Relaxed surfaces of Ti3MoC3 (Cmcm)

Miller indices refer to the conventional cell with roughly a = 8.6 Å, b = 8.4 Å, c = 4.3 Å. A slab's termination, or an adsorbate's site, needn't be the most stable one. Unless it was free, the lattice is the bulk crystal's, which may come from another functional.

A (010) slab (18 C, 6 Mo and 18 Ti atoms), relaxed in PBEsol:
42
Lattice="4.2919 0 0 0 8.5619 0 0 0 25.2966" pbc="T T F"
C 1.073 0 7.335
C 3.219 2.264 7.3
C 3.219 6.298 7.3
Ti 1.073 2.077 7.436
Ti 1.073 6.485 7.436
Ti 3.219 0 7.471
Mo 3.219 4.281 7.826
Mo 1.073 4.281 9.42
Ti 1.073 0 9.487
Ti 3.219 2.04 9.54
C 1.073 2.128 9.482
C 1.073 6.434 9.482
Ti 3.219 6.522 9.54
C 3.219 0 9.562
C 3.219 2.133 11.593
Ti 1.073 2.225 11.578
C 1.073 4.281 11.558
Ti 3.219 4.281 11.645
Ti 1.073 6.337 11.578
C 3.219 6.429 11.593
Mo 3.219 0 11.739
Mo 1.073 0 13.557
C 1.073 2.133 13.703
Ti 3.219 2.225 13.718
Ti 1.073 4.281 13.652
C 3.219 4.281 13.738
Ti 3.219 6.337 13.718
C 1.073 6.429 13.703
C 1.073 0 15.734
Ti 3.219 0 15.809
Ti 1.073 2.04 15.757
C 3.219 2.128 15.815
C 3.219 6.434 15.815
Ti 1.073 6.522 15.757
Mo 3.219 4.281 15.877
Mo 1.073 4.281 17.47
Ti 1.073 0 17.826
Ti 3.219 2.077 17.861
Ti 3.219 6.485 17.861
C 3.219 0 17.961
C 1.073 2.264 17.997
C 1.073 6.298 17.997

A (001) slab (18 C, 6 Mo and 18 Ti atoms), relaxed in PBEsol:
42
Lattice="5.9919 0 0 -0.1253 5.9906 0 0 0 25.4296" pbc="T T F"
C 5.162 2.264 7.231
C 2.156 5.208 7.231
C 5.112 5.22 7.331
Ti 0.677 0.691 7.416
Ti 3.772 0.678 7.436
Ti 0.599 3.785 7.436
Mo 3.675 3.753 7.584
C 3.724 0.748 9.499
C 0.76 0.776 9.498
Ti 5.252 2.203 9.526
Mo 2.252 2.3 9.465
C 0.67 3.739 9.499
Ti 2.093 5.297 9.526
Ti 5.152 5.261 9.509
Ti 0.698 0.713 11.638
Ti 3.771 0.674 11.644
C 5.183 2.247 11.632
Ti 0.595 3.784 11.644
C 2.138 5.228 11.632
Mo 3.584 3.66 11.698
C 5.09 5.197 11.652
Mo 2.282 2.331 13.732
C 0.777 0.793 13.777
C 3.728 0.762 13.797
Ti 5.272 2.206 13.786
C 0.684 3.743 13.797
Ti 2.096 5.317 13.786
Ti 5.168 5.278 13.792
Ti 0.714 0.729 15.92
Ti 3.774 0.693 15.904
C 5.197 2.252 15.931
Ti 0.614 3.787 15.904
C 2.143 5.243 15.931
C 5.106 5.214 15.932
Mo 3.614 3.691 15.964
Mo 2.191 2.237 17.846
Ti 5.268 2.205 17.993
Ti 2.095 5.313 17.993
Ti 5.19 5.299 18.014
C 0.754 0.77 18.099
C 3.711 0.783 18.199
C 0.705 3.726 18.199

A (100) slab (18 C, 6 Mo and 18 Ti atoms), relaxed in PBEsol with the first 14 atoms held:
42
Lattice="4.2919 0 0 0 8.3848 0 0 0 25.4844" pbc="T T F"
Ti 3.219 3.124 11.631
Ti 1.073 5.261 11.631
C 3.219 1.043 11.704
C 1.073 3.149 11.722
C 3.219 5.235 11.722
C 1.073 7.342 11.704
Ti 1.073 1.068 11.795
Ti 3.219 7.316 11.795
Ti 3.219 1.002 13.853
C 1.073 1.106 13.853
Mo 1.073 3.253 13.853
Mo 3.219 5.132 13.853
C 3.219 7.279 13.853
Ti 1.073 7.383 13.853
Ti 1.073 1.04 7.428
C 3.219 1.038 7.367
C 1.073 3.125 7.414
C 3.219 5.26 7.414
C 1.073 7.346 7.367
Ti 3.219 7.344 7.428
Ti 3.219 3.119 7.531
Ti 1.073 5.266 7.531
Mo 3.219 0.897 9.577
C 3.219 3.081 9.568
Ti 1.073 3.183 9.585
Ti 3.219 5.201 9.585
C 1.073 5.304 9.568
Mo 1.073 7.488 9.577
Ti 1.073 1.088 15.896
Ti 3.219 7.297 15.896
C 3.219 1.04 16.006
C 1.073 3.153 16.014
Ti 3.219 3.154 16.047
Ti 1.073 5.23 16.047
C 3.219 5.232 16.014
C 1.073 7.344 16.006
Mo 3.219 0.95 17.97
Mo 1.073 7.435 17.97
Ti 1.073 3.198 18.076
Ti 3.219 5.187 18.076
C 3.219 3.041 18.227
C 1.073 5.344 18.227
